Relaxed crystal structures

Nb2MoGa (P42/mmc), relaxed in r2SCAN:
{"group": "P4_2/mmc", "cell": {"a": 5.07, "c": 5.111}, "sites": [["Ga", "2c", 0, 0.5, 0], ["Mo", "2e", 0, 0, 0.25], ["Nb", "4k", 0.2445, 0.5, 0.5]]}

TiTc2Ga (Fm-3m), relaxed in PBEsol:
{"group": "Fm-3m", "cell": {"a": 6.092}, "sites": [["Ga", "4a", 0, 0, 0], ["Ti", "4b", 0.5, 0.5, 0.5], ["Tc", "8c", 0.25, 0.25, 0.25]]}

Nb3Ga (Cmcm), relaxed in PBEsol:
{"group": "Cmcm", "cell": {"a": 6.103, "b": 9.422, "c": 4.663}, "sites": [["Nb", "4c", 0, 0.1322, 0.25], ["Nb", "8g", 0.2396, 0.3921, 0.25], ["Ga", "4c", 0, 0.6551, 0.25]]}

NbMo2Ga (Fm-3m), relaxed in r2SCAN:
{"group": "Fm-3m", "cell": {"a": 6.327}, "sites": [["Ga", "4a", 0, 0, 0], ["Nb", "4b", 0.5, 0.5, 0.5], ["Mo", "8c", 0.25, 0.25, 0.25]]}

NbMo2Ga (F-43m), no spin, relaxed in r2SCAN:
{"group": "F-43m", "cell": {"a": 6.34}, "sites": [["Ga", "4a", 0, 0, 0], ["Mo", "4b", 0.5, 0.5, 0.5], ["Mo", "4c", 0.25, 0.25, 0.25], ["Nb", "4d", 0.75, 0.75, 0.75]]}

MoTc2Ga (P42/mmc), relaxed in r2SCAN:
{"group": "P4_2/mmc", "cell": {"a": 4.876, "c": 4.858}, "sites": [["Ga", "2c", 0, 0.5, 0], ["Mo", "2e", 0, 0, 0.25], ["Tc", "4k", 0.2504, 0.5, 0.5]]}

MoTc2Ga (Fm-3m), relaxed in PBEsol:
{"group": "Fm-3m", "cell": {"a": 6.117}, "sites": [["Ga", "4a", 0, 0, 0], ["Mo", "4b", 0.5, 0.5, 0.5], ["Tc", "8c", 0.25, 0.25, 0.25]]}

Ti3Mo3Ga2 (R32), relaxed in r2SCAN:
{"group": "R32", "cell": {"a": 7.067, "c": 8.588}, "sites": [["Ga", "6c", 0, 0, 0.2482], ["Ti", "9d", 0.7355, 0, 0], ["Mo", "9e", 0.2486, 0, 0.5]]}

TiMo2Ga (P42/mmc), relaxed in r2SCAN:
{"group": "P4_2/mmc", "cell": {"a": 4.972, "c": 4.947}, "sites": [["Ga", "2c", 0, 0.5, 0], ["Ti", "2e", 0, 0, 0.25], ["Mo", "4k", 0.2467, 0.5, 0.5]]}

Ti2NbMo3Ga2 (C2), relaxed in r2SCAN:
{"group": "C2", "cell": {"a": 7.052, "b": 7.094, "c": 5.023, "beta": 90.38}, "sites": [["Nb", "2a", 0, 0.257, 0], ["Ti", "4c", 0.8695, 0.8641, 0.2591], ["Mo", "2b", 0, 0.2493, 0.5], ["Mo", "4c", 0.1254, 0.6207, 0.2473], ["Ga", "4c", 0.248, -0.003, 0.2533]]}

Ti3Nb3Ga2 (R32), relaxed in PBEsol:
{"group": "R32", "cell": {"a": 7.153, "c": 8.792}, "sites": [["Ga", "6c", 0, 0, 0.2467], ["Ti", "9d", 0.7445, 0, 0], ["Nb", "9e", 0.246, 0, 0.5]]}

TiNb2Ga (Ama2), relaxed in r2SCAN:
{"group": "Ama2", "cell": {"a": 5.112, "b": 7.275, "c": 7.265}, "sites": [["Nb", "4a", 0, 0, 0], ["Ti", "4b", 0.25, 0.8728, 0.3823], ["Nb", "4b", 0.25, 0.1221, 0.63], ["Ga", "4b", 0.25, 0.2481, 0.2536]]}

TiNb2Mo3Ga2 (C2), relaxed in r2SCAN:
{"group": "C2", "cell": {"a": 7.103, "b": 7.143, "c": 5.009, "beta": 90.49}, "sites": [["Ti", "2a", 0, 0.261, 0], ["Nb", "4c", 0.8717, 0.8784, 0.2597], ["Mo", "2b", 0, 0.2548, 0.5], ["Mo", "4c", 0.1245, 0.6321, 0.2491], ["Ga", "4c", 0.2519, 0.0057, 0.247]]}
